Relaxed structures: Pm-3m BaMoO3(110) on F-43m BAs(110)

2 cells of BaMoO3(110) on 3 of BAs(110), with [1-10] along [1-1-2]; the film is strained by +2.7% and +2.7% in the plane and −1.8% along its normal. The learned potential PET-MAD placed the film on the substrate, for up to three pairs of terminations. DFT then relaxed up to 6 Å on each side of the interface, with the rest of the substrate held and the rest of the film rigid, and the same atoms of each slab alone.

The interface (42 As, 42 B, 10 Ba, 10 Mo and 30 O atoms), relaxed in r2SCAN+rVV10:
134
Lattice="3.3803 4.7805 0 -6.7606 4.7805 0 0 0 50.4" pbc="T T F"
As -0.003 1.116 6.595
As -3.384 5.897 6.595
As -0.003 5.897 6.595
B -1.693 2.119 7.122
B -5.073 6.899 7.122
B -1.693 6.899 7.122
As -5.071 3.611 8.437
As -1.69 3.611 8.437
As 1.69 3.611 8.437
B -3.381 4.776 8.421
B -0.001 4.776 8.421
B -3.381 9.556 8.421
As 0.003 1.188 10.123
B -1.688 2.383 10.139
As -3.378 5.969 10.123
As 0.003 5.969 10.123
B -5.068 7.164 10.139
B -1.688 7.164 10.139
B 0 0 11.815
As -5.07 3.585 11.815
As -1.69 3.585 11.815
As 1.69 3.585 11.815
B -3.38 4.78 11.815
B 0 4.78 11.815
As 0 1.195 13.505
B -1.69 2.39 13.505
B 1.69 2.39 13.505
As -3.38 5.976 13.505
As 0 5.976 13.505
B -1.69 7.171 13.505
B 0 0 15.195
As -5.07 3.585 15.195
As -1.69 3.585 15.195
As 1.69 3.585 15.195
B -3.38 4.78 15.195
B 0 4.78 15.195
As 0 1.195 16.885
B -1.69 2.39 16.885
B 1.69 2.39 16.885
As -3.38 5.976 16.885
As 0 5.976 16.885
B -1.69 7.171 16.885
B 0 0 18.575
As -5.07 3.585 18.575
As -1.69 3.585 18.575
As 1.69 3.585 18.575
B -3.38 4.78 18.575
B 0 4.78 18.575
As 0 1.195 20.266
B -1.69 2.39 20.266
B 1.69 2.39 20.266
As -3.38 5.976 20.266
As 0 5.976 20.266
B -1.69 7.171 20.266
B 0 0 21.956
As -5.07 3.585 21.956
As -1.69 3.585 21.956
As 1.69 3.585 21.956
B -3.38 4.78 21.956
B 0 4.78 21.956
As 0 1.195 23.646
B -1.69 2.39 23.646
B 1.69 2.39 23.646
As -3.38 5.976 23.646
As 0 5.976 23.646
B -1.69 7.171 23.646
As -1.692 3.593 25.312
As 1.681 3.566 25.325
B -0.007 4.769 25.313
B -3.39 9.53 25.317
As -5.064 3.601 25.367
B -3.366 4.799 25.358
B -1.655 2.365 26.946
As -0.021 1.136 26.991
As -0.011 6.066 27.001
B -5.095 7.089 26.958
As -3.356 5.998 27.069
B -1.702 7.248 27.119
B -0.035 4.505 28.195
As 1.563 3.438 28.667
As -1.664 3.504 28.673
B -3.292 4.845 28.805
B 3.191 4.787 28.756
As -5.064 3.663 28.918
O -0.65 0.764 29.856
O -3.057 5.501 30.068
Ba -0.531 5.496 31.231
Mo -0.471 1.816 31.423
Ba -3.788 7.767 31.409
O -2.295 2.986 31.473
Mo -3.873 4.257 31.454
O -5.481 5.504 31.568
O 0.333 3.13 32.658
O 2.066 5.472 32.737
O -2.988 5.42 32.816
O -1.362 7.806 32.782
Mo 1.208 4.29 34.139
O -0.473 5.469 34.142
Ba -2.168 3.082 34.188
Ba -5.546 5.465 34.218
Mo -2.161 6.642 34.163
O -3.869 7.846 34.166
O 0.35 3.067 35.536
O -3.013 5.454 35.582
O 2.052 5.466 35.563
O -1.321 7.857 35.578
Mo -0.485 1.871 36.972
O -2.175 3.066 36.972
Mo -3.866 4.261 36.972
O -5.556 5.456 36.972
Ba -0.485 5.456 36.972
Ba -3.866 7.846 36.972
O 0.36 3.066 38.37
O -3.021 5.456 38.37
O 2.05 5.456 38.37
O -1.33 7.846 38.37
Ba -2.202 3.03 39.738
Ba -5.582 5.421 39.738
Mo 1.202 4.259 39.769
O -0.481 5.462 39.803
Mo -2.179 6.649 39.769
O -3.861 7.852 39.803
O 0.322 3.005 41.061
O -3.058 5.395 41.061
O 2.015 5.409 41.274
O -1.365 7.799 41.274
Mo -0.381 2.01 42.546
O -2.173 3.073 42.509
Mo -3.761 4.4 42.546
O -5.553 5.463 42.509
Ba -0.473 5.473 42.59
Ba -3.853 7.864 42.59
O 0.308 3.001 43.839
O -3.073 5.391 43.839

The strained slab of Pm-3m BaMoO3(110) alone (10 Ba, 10 Mo and 30 O atoms), relaxed in r2SCAN+rVV10:
50
Lattice="3.3803 4.7805 0 -6.7606 4.7805 0 0 0 26.88" pbc="T T F"
O 1.991 5.423 6.649
O -3.06 5.457 6.608
Ba -0.538 5.481 7.743
Ba -3.945 7.856 7.751
Mo -0.668 1.768 7.869
O -2.096 3.078 7.85
Mo -3.867 4.457 7.862
O -5.593 5.431 7.851
O 0.401 3.152 9.134
O -1.385 7.815 9.102
O -3.037 5.364 9.357
O 2.142 5.535 9.377
Mo 1.222 4.291 10.613
O -0.471 5.491 10.589
Mo -2.163 6.666 10.599
O -3.855 7.852 10.587
Ba -2.172 3.1 10.652
Ba -5.549 5.492 10.654
O 0.346 3.062 11.992
O -3.001 5.488 12.048
O -1.313 7.889 11.99
O 2.046 5.455 12.059
Mo -0.49 1.877 13.423
O -2.18 3.073 13.423
Mo -3.87 4.268 13.423
O -5.56 5.463 13.423
Ba -0.49 5.463 13.423
Ba -3.87 7.853 13.423
O 0.355 3.073 14.821
O -3.025 5.463 14.821
O 2.045 5.463 14.821
O -1.335 7.853 14.821
Ba -2.206 3.037 16.189
Mo 1.197 4.266 16.221
Ba -5.587 5.427 16.189
Mo -2.183 6.656 16.221
O -0.486 5.468 16.254
O -3.866 7.859 16.254
O 0.317 3.012 17.512
O -3.063 5.402 17.512
O 2.01 5.415 17.725
O -1.37 7.806 17.725
Mo -0.386 2.017 18.997
O -2.178 3.079 18.96
Mo -3.766 4.407 18.997
O -5.558 5.47 18.96
Ba -0.477 5.48 19.041
Ba -3.858 7.87 19.041
O 0.303 3.007 20.29
O -3.077 5.398 20.29
